Computed properties of Cs6TaNbS8 (P-43m)

Cs6TaNbS8 was derived from Rb3TaPo4 (I-43m; itself a constructed crystal) by replacing Rb by Cs, then replacing 50% of the Ta by Nb in an ordered pattern, then replacing Po by S.

Method
We optimised the atoms and lattice with plane-wave r2SCAN in VASP, keeping the symmetry. We then ran the hybrid HSE06 (VASP) on the result. For comparison we relaxed it with PBEsol (VASP).

Computing times, on virtual CPUs of a shared Intel Xeon server
Method | k-points | One run
r2SCAN (VASP) | 3×3×3 | 4.9 min on 2 CPUs
PBEsol (VASP) | 3×3×3 | 3.6 min on 1 CPU
HLE17 (VASP) | 3×3×3 | 5.7 min on 2 CPUs
HSE06 (VASP) | 2×2×2 | 4.1 min on 16 CPUs
One run is the wall time to compute the 16-atom cell from scratch, at fixed geometry with those k-points, plus any analysis of its bands, orbitals and charges, which differs between methods.

The formation energy's elemental references include the S8 molecule. Optical values are for the mean permittivity over polarisations, from direct transitions, broadened by 0.1 eV or more, and lack excitons, local fields and phonons. They have a k-mesh of their own (4×4×4), which can leave them a few per cent off. For HSE06 they come from the transitions of r2SCAN, all moved by the difference between the direct gaps, which can jump by a few tenths of an eV where that gap changes its k-point or its bands. The onset of absorption is not the band gap. In tests on known crystals, it was typically 23% too low in PBEsol and 8% too low in r2SCAN, but 9% too high with the hybrid HSE06. In tests on transparent crystals, the index at 589 nm was typically 11% too high in PBEsol and 6% too high in r2SCAN, and 3 or 4% off with the hybrid HSE06.

Structure
{"space_group": "P-43m (No. 215)", "abc_angstrom": [8.451, 8.451, 8.451], "angles": [90, 90, 90], "sites": [["Cs", "3d", 0, 0, 0.5], ["Cs", "3c", 0, 0.5, 0.5], ["Nb", "1a", 0, 0, 0], ["Ta", "1b", 0.5, 0.5, 0.5], ["S", "4e", 0.1563, 0.1563, 0.1563], ["S", "4e", 0.3439, 0.3439, 0.6561]]}

Stability
At 0 K, PBEsol finds it unstable against strain.

Properties
Property | r2SCAN | HSE06 | PBEsol
Band gap (eV) | 2.90 | 3.51 | 2.51
Formation energy (eV/atom) | −1.473 | n/a | −1.246
Volume per atom (Å³) | 37.72 | n/a | 35.93
Onset of strong absorption (10 per μm), in eV | 3.20 | 3.76 | 2.89
Reflectance at 589 nm (%) | 13.6 | 11.8 | 16.7
Refractive index at 589 nm | 2.17 | 2.05 | 2.38

In r2SCAN the gap is direct; the valence edge is mainly S p; the conduction edge is mainly Nb d and Ta d. The machine-learned potential PET-MAD-S 1.6 has no result, as it shrinks the cell's volume by over 3%, and such a cell with this element isn't given.